Relaxed surfaces of Sc4GeTe4 (C2/m)

Miller indices refer to the conventional cell with roughly a = 13.7 Å, b = 4.1 Å, c = 10.1 Å, beta = 120.3°. A slab's termination, or an adsorbate's site, needn't be the most stable one. Unless it was free, the lattice is the bulk crystal's, which may come from another functional.

A (31-2) slab (4 Ge, 16 Sc and 16 Te atoms), relaxed in r2SCAN+rVV10:
36
Lattice="9.0627 0 0 -0.0405 9.1255 0 0 0 23.8341" pbc="T T F"
Te 3.581 7.45 6.993
Te 5.44 1.773 7.444
Te 1.769 3.679 7.46
Te 7.324 5.462 7.495
Ge 8.991 9.119 7.628
Sc 2.557 0.865 7.671
Sc 0.936 6.6 7.699
Sc 6.409 8.196 7.702
Sc 8.189 2.592 7.864
Sc 9.038 0.104 10.346
Sc 5.537 1.871 10.374
Sc 1.724 3.556 10.447
Te 2.774 0.866 10.487
Ge 8.147 2.707 10.541
Te 4.495 4.54 10.458
Sc 7.269 5.302 10.52
Te 0.943 6.4 10.526
Te 6.266 8.127 10.527
Te 5.393 1.711 13.308
Sc 8.13 2.809 13.315
Ge 7.252 5.405 13.293
Te 3.562 7.245 13.347
Te 0.03 9.11 13.307
Te 1.841 3.571 13.376
Sc 4.612 4.555 13.388
Sc 0.799 6.24 13.46
Sc 6.361 8.007 13.488
Sc 7.21 5.519 15.97
Sc 5.4 1.511 16.135
Sc 8.949 9.041 16.132
Sc 3.779 7.247 16.163
Ge 6.367 8.118 16.207
Te 8.075 2.65 16.339
Te 4.567 4.432 16.375
Te 0.896 6.338 16.39
Te 2.755 0.661 16.841

A (20-1) slab (2 Ge, 8 Sc and 8 Te atoms), relaxed in r2SCAN+rVV10:
18
Lattice="4.0587 0 0 2.0293 8.8326 0 0 0 27.0135" pbc="T T F"
Te 4.059 6.789 7.324
Sc 2.029 0.387 8.647
Te 2.029 3.227 8.655
Sc 2.029 6.178 9.318
Ge 4.059 0.002 10.297
Sc 4.059 2.727 10.717
Te 4.059 5.55 11.356
Sc 4.059 8.342 12.081
Te 2.029 2.367 12.846
Te 2.029 7.823 14.167
Sc 4.059 1.848 14.933
Te 4.059 4.64 15.658
Sc 4.059 7.463 16.297
Ge 2.029 1.355 16.716
Sc 2.029 4.011 17.696
Sc 4.059 0.97 18.367
Te 2.029 6.963 18.358
Te 4.059 3.401 19.689

A (51-3) slab (5 Ge, 20 Sc and 20 Te atoms), relaxed in r2SCAN+rVV10:
45
Lattice="9.0627 0 0 -0.9493 12.1765 0 0 0 25.385" pbc="T T F"
Te 2.525 0.099 7.305
Te 5.416 10.559 7.75
Sc -0.871 11.167 8.068
Te 3.597 7.071 8.204
Sc 2.517 9.702 8.24
Ge -0.058 8.727 8.464
Sc 6.385 7.954 8.712
Sc 0.976 6.362 9.141
Te 7.317 5.28 9.17
Te 1.785 3.579 9.57
Te 5.432 1.812 10
Sc 8.182 2.649 10.142
Sc 2.6 0.848 10.151
Ge 9.038 0.026 10.546
Sc 5.494 11.381 10.583
Sc -0.058 9.604 11.048
Te 2.732 10.421 10.955
Te 6.255 8.589 11.459
Te 0.945 6.914 11.914
Sc 7.26 5.863 12.156
Te 4.491 5.118 12.337
Sc 1.751 4.124 12.495
Ge 8.154 3.311 12.692
Sc 5.494 2.499 12.89
Te 2.754 1.505 13.048
Sc -0.015 0.76 13.229
Te 5.351 11.885 13.471
Te 0.041 10.21 13.926
Sc 6.353 9.195 14.337
Te 3.563 8.378 14.43
Ge 7.27 6.597 14.839
Sc 0.802 7.418 14.802
Sc 8.126 3.974 15.243
Sc 4.645 5.775 15.234
Te 1.813 4.811 15.385
Te 5.46 3.044 15.815
Sc 6.269 0.26 16.244
Te -0.072 1.342 16.215
Sc -0.09 10.845 16.673
Ge 6.353 10.072 16.921
Sc 3.779 9.097 17.145
Te 2.698 11.728 17.181
Sc 7.167 7.632 17.317
Te 0.88 8.24 17.635
Te 4.72 6.524 18.08

A (31-3) slab (5 Ge, 20 Sc and 20 Te atoms), relaxed in r2SCAN+rVV10:
45
Lattice="9.1256 0 0 2.748 10.3695 0 0 0 27.04" pbc="T T F"
Te 7.547 5.447 7.269
Te 3.685 7.067 7.898
Sc 10.02 6.502 8.032
Sc 6.567 7.84 8.497
Ge 9.152 8.822 8.649
Te 2.739 0.113 8.867
Sc 2.605 9.616 8.909
Te 8.148 1.911 9.031
Sc 5.537 0.855 9.364
Te 4.599 3.58 9.852
Sc 7.322 4.502 10.038
Te 10.152 5.252 10.543
Sc 3.857 6.192 10.828
Ge 6.453 7.016 11.026
Sc 9.042 7.923 11.241
Te 2.769 8.811 11.601
Sc 5.611 9.569 11.722
Te 5.548 0.199 12.1
Te 1.901 1.875 12.49
Sc 4.581 2.908 12.685
Te 7.44 3.619 12.933
Sc 10.271 4.5 13.417
Ge 3.75 5.374 13.52
Sc 6.356 6.247 13.623
Te 9.186 7.128 14.107
Sc 2.92 7.839 14.355
Te 5.6 8.872 14.55
Te 8.33 0.179 14.94
Sc 1.89 1.178 15.319
Te 4.731 1.936 15.439
Sc 7.585 2.824 15.799
Ge 1.047 3.731 16.014
Sc 3.644 4.555 16.212
Te 6.474 5.495 16.497
Sc 9.305 6.245 17.002
Te 2.902 7.167 17.188
Sc 11.09 9.892 17.676
Te 8.479 8.836 18.009
Sc 4.895 1.131 18.131
Te 2.014 0.265 18.173
Ge 7.474 1.925 18.392
Sc 0.934 2.907 18.543
Sc 6.606 4.245 19.008
Te 3.816 3.68 19.142
Te 9.079 5.3 19.771

A (311) slab (5 Ge, 20 Sc and 20 Te atoms), relaxed in r2SCAN+rVV10:
45
Lattice="9.1256 0 0 1.0426 10.7535 0 0 0 30.5085" pbc="T T F"
Te 2.44 6.402 7.201
Sc 9.226 6.797 8.558
Te 6.391 6.307 8.861
Sc 3.485 5.922 9.686
Te 9.169 9.315 9.771
Ge 0.941 5.34 10.572
Sc 6.629 8.584 10.783
Te 3.707 8.341 11.227
Sc 7.478 5.037 11.273
Te 4.644 4.295 11.828
Sc 0.879 7.653 12.017
Te 5.416 0.308 12.179
Sc 1.889 4.045 12.617
Ge 7.403 7.149 12.891
Sc 3.927 10.407 13.224
Te 8.325 3.181 13.278
Sc 4.796 6.708 13.575
Te 1.049 10.045 13.75
Te 1.976 6.199 14.384
Sc 7.316 9.4 14.391
Te 2.82 2.134 14.661
Sc 8.241 5.585 14.974
Ge 4.713 8.972 15.254
Sc 9.267 1.605 15.535
Te 5.562 5.056 15.848
Te 6.406 0.992 16.125
Sc 2.109 8.544 16.117
Te 8.376 7.899 16.759
Sc 3.586 0.482 16.933
Te 9.183 4.01 17.23
Sc 5.498 7.538 17.285
Ge 0.98 0.042 17.618
Sc 6.493 3.146 17.892
Te 2.967 6.882 18.33
Sc 8.546 10.291 18.491
Te 3.738 2.895 18.681
Sc 0.904 2.154 19.235
Te 5.718 9.603 19.282
Sc 2.796 9.36 19.726
Ge 7.442 1.851 19.937
Te 9.382 8.629 20.737
Sc 4.898 1.268 20.822
Te 1.992 0.884 21.648
Sc 8.282 0.394 21.951
Te 5.942 0.789 23.308

A (101) slab (4 Ge, 16 Sc and 16 Te atoms), relaxed in r2SCAN+rVV10:
36
Lattice="4.0587 0 0 0 20.5425 0 0 0 23.7186" pbc="T T F"
Te 2.029 18.28 6.992
Te 2.029 10.387 7.368
Te 2.029 1.761 7.466
Te 2.029 6.311 7.486
Ge 2.029 14.38 7.572
Sc 0 12.6 7.676
Sc 0 16.225 7.661
Sc 0 20.328 7.689
Sc 0 8.234 7.872
Sc 2.029 14.43 10.305
Sc 2.029 1.999 10.379
Te 0 4.138 10.371
Sc 2.029 6.352 10.381
Sc 2.029 10.102 10.41
Ge 0 8.255 10.531
Te 0 12.273 10.492
Te 0 16.485 10.471
Te 0 20.451 10.473
Ge 2.029 2.005 13.188
Te 2.029 10.351 13.246
Te 2.029 14.317 13.247
Te 2.029 18.529 13.227
Sc 0 0.157 13.309
Sc 0 3.907 13.337
Te 2.029 6.122 13.347
Sc 0 8.261 13.34
Sc 0 16.371 13.414
Sc 2.029 2.025 15.846
Sc 2.029 10.474 16.029
Sc 2.029 18.202 16.043
Sc 2.029 14.577 16.058
Ge 0 16.421 16.147
Te 0 3.948 16.233
Te 0 8.498 16.253
Te 0 20.415 16.351
Te 0 12.522 16.727

A (31-1) slab (4 Ge, 16 Sc and 16 Te atoms), relaxed in r2SCAN+rVV10:
36
Lattice="9.0627 0 0 2.686 8.7213 0 0 0 26.3858" pbc="T T F"
Te 3.023 0.315 6.623
Sc 3.137 2.751 7.832
Te 3.487 5.618 7.873
Sc 3.628 8.623 8.397
Ge 9.793 2.625 8.776
Sc 9.983 5.309 9.235
Te 9.907 8.28 9.195
Sc 7.378 2.382 9.728
Te 7.172 5.276 9.764
Te 4.508 2.316 10.28
Sc 4.397 5.176 10.699
Te 4.584 8.114 11.059
Sc 1.76 2.398 11.27
Ge 1.815 5.115 11.746
Sc 10.876 7.829 12.033
Te 8.118 2.083 12.422
Sc 8.242 5.058 12.518
Te 8.149 7.884 12.974
Te 5.458 4.882 13.412
Sc 5.365 7.708 13.868
Te 2.803 1.962 13.964
Sc 2.731 4.938 14.353
Ge 2.729 7.651 14.64
Sc 9.161 1.647 15.116
Te 9.023 4.653 15.327
Sc 9.21 7.591 15.687
Te 6.413 1.729 16.106
Te 6.435 7.491 16.622
Sc 3.543 1.663 16.657
Te 3.7 4.487 17.191
Sc 3.624 7.457 17.15
Ge 1.128 1.42 17.61
Sc 9.979 4.144 17.989
Te 10.12 7.149 18.513
Sc 7.784 1.294 18.554
Te 7.898 3.73 19.763

A (511) slab (6 Ge, 24 Sc and 24 Te atoms), relaxed in r2SCAN+rVV10:
54
Lattice="10.8039 0 0 0.644 12.1965 0 0 0 29.0709" pbc="T T F"
Te 7.283 11.176 7.161
Te 5.841 4.289 7.885
Sc 6.791 1.58 8.02
Te 9.258 2.2 9.168
Sc 8.177 4.823 9.604
Te 7.581 7.697 9.562
Sc 6.929 10.569 9.805
Ge 5.45 0.917 10.209
Sc 4.883 3.428 10.376
Te 10.703 5.45 10.87
Te 9.317 10.992 11.341
Sc 9.876 8.083 11.382
Sc 7.714 1.629 11.556
Ge 6.899 4.335 11.888
Sc 6.419 7.058 12.147
Te 5.358 9.777 12.155
Sc 4.215 0.393 12.425
Te 3.073 3.101 12.507
Te 1.487 8.755 12.753
Te 10.096 2.051 13.239
Sc 9.184 4.902 13.259
Sc 11.379 11.362 13.288
Ge 8.555 7.604 13.64
Sc 7.746 10.238 13.904
Te 6.352 0.897 14.138
Sc 5.474 3.77 14.096
Te 4.678 6.502 14.416
Te 3.052 11.954 14.655
Te 0.733 5.362 14.932
Sc 1.612 2.49 14.975
Sc 10.788 8.218 15.167
Ge 9.978 10.852 15.431
Sc 8.705 1.358 15.812
Te 7.794 4.209 15.832
Sc 7.155 7.094 15.783
Te 6.243 9.702 16.317
Te 4.013 3.158 16.564
Sc 2.87 5.867 16.646
Te 2.372 8.679 16.916
Sc 1.311 11.398 16.924
Ge 0.186 1.925 17.183
Sc 10.175 4.631 17.515
Te 9.217 7.464 17.729
Sc 8.658 10.373 17.689
Te 7.186 0.81 18.201
Sc 2.202 2.832 18.695
Ge 1.635 5.343 18.861
Sc 0.801 7.887 19.265
Sc 9.713 1.437 19.467
Te 10.952 10.76 19.509
Te 8.631 4.059 19.903
Sc 0.294 4.68 21.05
Te 1.245 1.97 21.185
Te 0.447 7.28 21.91

A (101) slab (4 Ge, 16 Sc and 16 Te atoms), relaxed in r2SCAN+rVV10:
36
Lattice="4.0587 0 0 0 20.5425 0 0 0 29.29" pbc="T T F"
Te 0 0.279 7.355
Sc 2.029 2.269 7.782
Te 0 4.386 7.789
Sc 0 0.067 10.192
Te 2.029 14.41 10.214
Te 2.029 18.448 10.204
Sc 0 3.63 10.439
Ge 2.029 1.934 10.462
Sc 0 16.345 10.548
Sc 2.029 2.01 13.147
Te 0 8.308 13.13
Sc 2.029 14.515 13.101
Te 0 4.135 13.213
Te 0 12.345 13.163
Ge 0 16.402 13.181
Te 0 20.431 13.196
Sc 2.029 18.278 13.254
Sc 2.029 10.239 13.478
Sc 0 16.444 15.812
Sc 0 8.406 16.036
Te 2.029 2.006 16.077
Sc 0 4.131 16.143
Te 2.029 6.252 16.094
Ge 2.029 10.281 16.109
Te 2.029 14.338 16.127
Sc 0 12.169 16.189
Te 2.029 18.376 16.16
Sc 2.029 10.339 18.742
Ge 0 4.207 18.828
Sc 2.029 2.511 18.851
Sc 2.029 6.074 19.098
Te 0 8.236 19.086
Te 0 12.273 19.076
Te 2.029 1.755 21.501
Sc 0 3.872 21.508
Te 2.029 5.863 21.935

A (100) slab (3 Ge, 12 Sc and 12 Te atoms), relaxed in r2SCAN+rVV10:
27
Lattice="4.0587 0 0 0 10.0125 0 0 0 33.8239" pbc="T T F"
Te 0 7.037 7.591
Sc 2.029 5.308 8.803
Te 0 3.426 9.606
Sc 0 7.979 10.186
Ge 2.029 6.594 11.176
Sc 0 4.933 12.035
Te 0 9.966 12.186
Te 2.029 3.197 13.306
Sc 2.029 8.197 13.338
Te 0 6.479 14.594
Sc 0 1.576 14.673
Te 2.029 9.847 15.741
Sc 2.029 4.697 15.837
Ge 0 3.176 16.912
Sc 2.029 1.655 17.987
Te 2.029 6.518 18.082
Sc 0 4.776 19.15
Te 0 9.886 19.229
Te 2.029 3.155 20.518
Sc 2.029 8.168 20.486
Te 0 6.399 21.638
Sc 0 1.42 21.789
Ge 2.029 9.771 22.648
Sc 0 8.386 23.638
Te 0 2.927 24.218
Sc 2.029 1.044 25.021
Te 0 9.328 26.233
